Relaxed structures: P6/mmm ZrB2(10-11) on P21/c ZrO2(11-1)

6 cells of ZrB2(10-11) on 2 of ZrO2(11-1), with [01-1-1] along [101]; the film is strained by +4.7% and −0.2% in the plane and −0.3% along its normal. The learned potential PET-MAD placed the film on the substrate, for up to three pairs of terminations. DFT then relaxed up to 6 Å on each side of the interface, with the rest of the substrate held and the rest of the film rigid, and the same atoms of each slab alone.

The interface (72 B, 96 O and 84 Zr atoms), relaxed in r2SCAN+rVV10:
252
Lattice="6.7735 0 0 -0.2732 13.1328 0 0 0 44.8" pbc="T T F"
O 4.405 2.139 6.882
O 0.881 8.705 6.882
O 1.409 1.271 7.33
O 4.66 7.837 7.33
O 6.147 4.508 7.418
O 2.624 11.074 7.418
O 6.006 0.114 7.81
Zr 6.158 2.23 7.774
O 2.483 6.681 7.81
Zr 2.635 8.797 7.774
O 3.123 4.295 8.031
Zr 4.511 5.889 8.049
O 6.373 10.862 8.031
Zr 0.987 12.456 8.049
Zr 3.013 2.236 8.313
Zr 1.161 5.181 8.328
Zr 6.263 8.803 8.313
Zr 4.411 11.747 8.328
O 3.235 0.074 8.844
O 6.485 6.64 8.844
O 1.008 3.197 9.028
O 4.258 9.763 9.028
O 4.978 2.363 9.38
O 1.455 8.929 9.38
O 4.263 6.176 10.018
O 0.74 12.743 10.018
O 1.466 5.456 10.41
O 4.716 12.023 10.41
O 2.77 2.034 10.604
O 6.02 8.6 10.604
Zr 6.24 6.392 10.949
Zr 2.717 12.959 10.949
O 6.053 4.342 11.098
O 2.53 10.908 11.098
Zr 1.247 3.399 11.185
Zr 4.497 9.965 11.185
Zr 4.729 2.778 11.372
Zr 1.206 9.344 11.372
O 6.696 1.851 11.501
O 3.173 8.418 11.501
Zr 2.964 6.395 11.643
Zr 6.215 12.961 11.643
O 3.222 4.189 11.965
O 6.472 10.755 11.965
O 4.497 0.752 12.148
O 0.974 7.318 12.148
O 4.926 6.53 12.526
O 1.403 13.096 12.526
O 1.028 3.821 13.21
O 4.278 10.387 13.21
O 4.98 3.032 13.588
O 1.457 9.599 13.588
O 2.736 6.17 13.778
O 5.986 12.737 13.778
Zr 2.99 3.955 14.109
Zr 6.24 10.522 14.109
O 2.789 1.919 14.264
O 6.039 8.486 14.264
Zr 4.752 1.017 14.372
Zr 1.229 7.583 14.372
Zr 1.475 0.35 14.53
Zr 4.726 6.917 14.53
O -0.085 6.014 14.638
O 3.165 12.581 14.638
Zr 6.487 3.979 14.794
Zr 2.964 10.545 14.794
O -0.032 1.763 15.125
O 3.218 8.33 15.125
O 4.497 4.901 15.315
O 0.974 11.468 15.315
O 1.676 4.113 15.693
O 4.926 10.679 15.693
O 4.551 1.404 16.377
O 1.028 7.971 16.377
O 1.73 0.616 16.754
O 4.98 7.182 16.754
O 6.259 3.754 16.945
O 2.736 10.32 16.945
Zr 6.514 1.538 17.276
Zr 2.99 8.105 17.276
O 2.789 6.069 17.431
O 6.039 12.636 17.431
Zr 4.752 5.167 17.539
Zr 1.229 11.733 17.539
Zr 1.475 4.5 17.697
Zr 4.726 11.067 17.697
O 3.438 3.598 17.805
O -0.085 10.164 17.805
Zr 3.237 1.562 17.96
Zr 6.487 8.128 17.96
O -0.032 5.913 18.292
O 3.218 12.479 18.292
O 1.247 2.485 18.482
O 4.497 9.051 18.482
O 5.2 1.696 18.859
O 1.676 8.263 18.859
O 4.551 5.554 19.544
O 1.028 12.12 19.544
O 4.967 11.349 19.898
O 1.745 4.748 19.95
O 3.013 1.339 20.109
O 6.268 7.907 20.114
Zr 2.982 12.267 20.431
Zr 6.495 5.681 20.5
O 2.758 10.234 20.559
Zr 1.524 2.761 20.723
O 6.328 3.656 20.691
Zr 4.731 9.323 20.657
Zr 1.463 8.665 20.83
O 0.2 1.168 20.937
Zr 5.034 2.034 20.868
O 3.416 7.771 20.914
Zr 6.451 12.274 21.126
Zr 3.315 5.738 21.172
O 3.562 3.478 21.448
O -0.061 10.085 21.438
O 1.301 6.598 21.65
O 4.751 0.056 21.672
O 1.667 12.432 22.018
O 5.193 6.033 22.083
O 4.497 9.821 22.611
O 1.404 2.985 22.776
O 1.533 8.779 22.979
O 5.345 2.29 23.133
O 3.052 5.315 23.349
O 6.165 12.088 23.291
Zr 3.419 3.204 23.541
Zr 6.45 9.805 23.58
Zr 1.571 6.819 23.745
O 3.134 1.188 23.801
O 0.185 5.233 23.802
Zr 1.401 12.825 23.971
Zr 5.032 0.315 24.072
O 3.468 7.671 24.125
Zr 3.1 9.767 24.157
Zr 0.117 3.332 24.338
Zr 4.984 6.214 24.364
O 1.264 10.782 24.363
O 6.552 7.716 24.494
O 3.318 11.996 24.646
O 0.289 1.101 24.701
O 4.864 4.023 24.894
O 5.032 9.915 25.005
O 2.235 3.464 25.336
B 2.098 2.783 26.619
B 4.576 0.698 26.705
B 4.366 7.094 26.718
B 2.19 9.37 26.713
B -0.033 5.059 26.78
B -0.121 11.597 26.797
Zr 0.318 0.917 26.886
Zr 0.187 7.504 26.87
Zr 2.45 11.863 26.87
Zr 4.849 3.178 26.952
Zr 2.481 5.331 26.98
Zr 4.722 9.681 26.976
B 2.951 1.29 27.205
B 0.55 3.461 27.289
B 5.163 5.697 27.339
B 2.838 7.836 27.255
B 0.598 10.087 27.312
B 5.072 12.271 27.311
B 2.127 0.459 28.708
B 4.293 4.834 28.748
B 1.977 7.031 28.746
B 6.488 9.213 28.741
B 4.175 11.407 28.739
B 6.57 2.644 28.752
Zr 4.735 0.804 29.121
Zr 2.42 2.998 29.082
Zr 4.611 7.348 29.139
Zr 2.299 9.559 29.136
Zr 0.129 5.186 29.16
Zr 0.018 11.76 29.174
B 0.56 1.148 29.449
B 2.72 5.522 29.446
B 2.606 12.099 29.434
B 5.015 3.33 29.463
B 0.435 7.715 29.455
B 4.919 9.914 29.48
B 6.526 0.342 30.925
B 4.212 2.525 30.917
B 1.92 4.708 30.92
B 6.39 6.906 30.927
B 4.094 9.095 30.925
B 1.793 11.286 30.922
Zr 2.346 0.684 31.264
Zr 0.048 2.86 31.277
Zr 4.513 5.049 31.285
Zr 2.216 7.239 31.28
Zr -0.081 9.425 31.283
Zr 4.378 11.623 31.285
B 4.965 1.03 31.636
B 2.662 3.219 31.636
B 0.358 5.408 31.636
B 4.828 7.596 31.636
B 2.525 9.785 31.636
B 0.222 11.974 31.636
B 4.141 0.207 33.079
B 1.838 2.396 33.079
B 6.308 4.585 33.079
B 4.004 6.774 33.079
B 1.701 8.963 33.079
B 6.171 11.151 33.079
Zr 6.761 0.568 33.433
Zr 4.457 2.756 33.433
Zr 2.154 4.945 33.433
Zr 6.624 7.134 33.433
Zr 4.321 9.323 33.433
Zr 2.017 11.512 33.433
B 2.585 0.908 33.788
B 0.282 3.097 33.788
B 4.752 5.285 33.788
B 2.448 7.474 33.788
B 0.145 9.663 33.788
B 4.615 11.852 33.788
B 1.775 0.099 35.251
B 6.245 2.288 35.251
B 3.941 4.477 35.251
B 1.638 6.666 35.251
B 6.108 8.854 35.251
B 3.805 11.043 35.251
Zr 4.376 0.444 35.561
Zr 2.073 2.633 35.561
Zr 6.543 4.821 35.561
Zr 4.24 7.01 35.561
Zr 1.936 9.199 35.561
Zr 6.407 11.388 35.561
B 0.212 0.79 35.96
B 4.682 2.979 35.96
B 2.378 5.168 35.96
B 0.075 7.357 35.96
B 4.545 9.546 35.96
B 2.242 11.734 35.96
B 3.833 2.141 37.508
B 1.53 4.33 37.508
B 6 6.519 37.508
B 3.697 8.708 37.508
B 1.393 10.896 37.508
B 5.863 13.085 37.508
Zr 1.982 0.307 37.721
Zr 6.452 2.496 37.721
Zr 4.148 4.684 37.721
Zr 1.845 6.873 37.721
Zr 6.315 9.062 37.721
Zr 4.012 11.251 37.721
B 4.55 0.609 37.97
B 2.246 2.798 37.97
B -0.057 4.987 37.97
B 4.413 7.175 37.97
B 2.11 9.364 37.97
B -0.194 11.553 37.97

The strained slab of P6/mmm ZrB2(10-11) alone (72 B and 36 Zr atoms), relaxed in r2SCAN+rVV10:
108
Lattice="6.7735 0 0 -0.2732 13.1328 0 0 0 25.6" pbc="T T F"
B 4.69 0.787 7.185
B 2.387 2.976 7.185
B 0.083 5.165 7.185
B 4.554 7.354 7.185
B 2.25 9.542 7.185
B -0.053 11.731 7.185
Zr 0.436 1.053 7.408
Zr 4.907 3.241 7.408
Zr 2.603 5.43 7.408
Zr 0.3 7.619 7.408
Zr 4.77 9.808 7.408
Zr 2.466 11.997 7.408
B 3.086 1.43 7.679
B 0.783 3.619 7.679
B 5.252 5.808 7.679
B 2.95 7.996 7.679
B 0.646 10.185 7.678
B 5.116 12.374 7.679
B 2.213 0.568 9.174
B 6.683 2.757 9.174
B 4.38 4.946 9.174
B 2.076 7.135 9.174
B 6.547 9.324 9.174
B 4.243 11.512 9.174
Zr 4.821 0.911 9.598
Zr 2.518 3.099 9.598
Zr 0.214 5.288 9.598
Zr 4.685 7.477 9.598
Zr 2.381 9.666 9.598
Zr 0.078 11.855 9.598
B 0.645 1.254 9.887
B 5.116 3.442 9.887
B 2.812 5.631 9.887
B 0.509 7.82 9.887
B 4.979 10.009 9.887
B 2.675 12.198 9.887
B 6.606 0.442 11.369
B 4.303 2.631 11.369
B 1.999 4.819 11.369
B 6.469 7.008 11.369
B 4.166 9.197 11.369
B 1.863 11.386 11.369
Zr 2.428 0.778 11.72
Zr 0.125 2.967 11.72
Zr 4.595 5.156 11.72
Zr 2.291 7.345 11.72
Zr -0.012 9.534 11.72
Zr 4.458 11.722 11.72
B 5.043 1.133 12.078
B 2.739 3.322 12.078
B 0.436 5.511 12.078
B 4.906 7.7 12.078
B 2.603 9.889 12.078
B 0.299 12.078 12.078
B 4.219 0.311 13.522
B 1.915 2.5 13.522
B 6.386 4.688 13.522
B 4.082 6.877 13.522
B 1.779 9.066 13.522
B 6.249 11.255 13.522
Zr 0.065 0.671 13.875
Zr 4.535 2.86 13.875
Zr 2.232 5.049 13.875
Zr -0.072 7.237 13.875
Zr 4.398 9.426 13.875
Zr 2.095 11.615 13.875
B 2.663 1.011 14.23
B 0.359 3.2 14.23
B 4.83 5.389 14.23
B 2.526 7.578 14.23
B 0.223 9.766 14.23
B 4.693 11.955 14.23
B 1.852 0.203 15.694
B 6.323 2.392 15.694
B 4.019 4.58 15.694
B 1.716 6.769 15.694
B 6.186 8.958 15.694
B 3.883 11.147 15.694
Zr 4.454 0.547 16.004
Zr 2.151 2.736 16.004
Zr 6.621 4.925 16.004
Zr 4.318 7.114 16.004
Zr 2.014 9.302 16.004
Zr 6.484 11.491 16.004
B 0.289 0.894 16.402
B 4.76 3.083 16.402
B 2.456 5.271 16.402
B 0.153 7.46 16.402
B 4.623 9.649 16.402
B 2.32 11.838 16.402
B 6.214 0.056 17.951
B 3.911 2.245 17.951
B 1.608 4.434 17.951
B 6.078 6.622 17.951
B 3.774 8.811 17.951
B 1.471 11 17.951
Zr 2.059 0.41 18.164
Zr 6.53 2.599 18.164
Zr 4.226 4.788 18.164
Zr 1.923 6.977 18.164
Zr 6.393 9.165 18.164
Zr 4.09 11.354 18.164
B 4.628 0.712 18.412
B 2.324 2.901 18.412
B 0.021 5.09 18.412
B 4.491 7.279 18.412
B 2.188 9.468 18.412
B -0.116 11.656 18.412
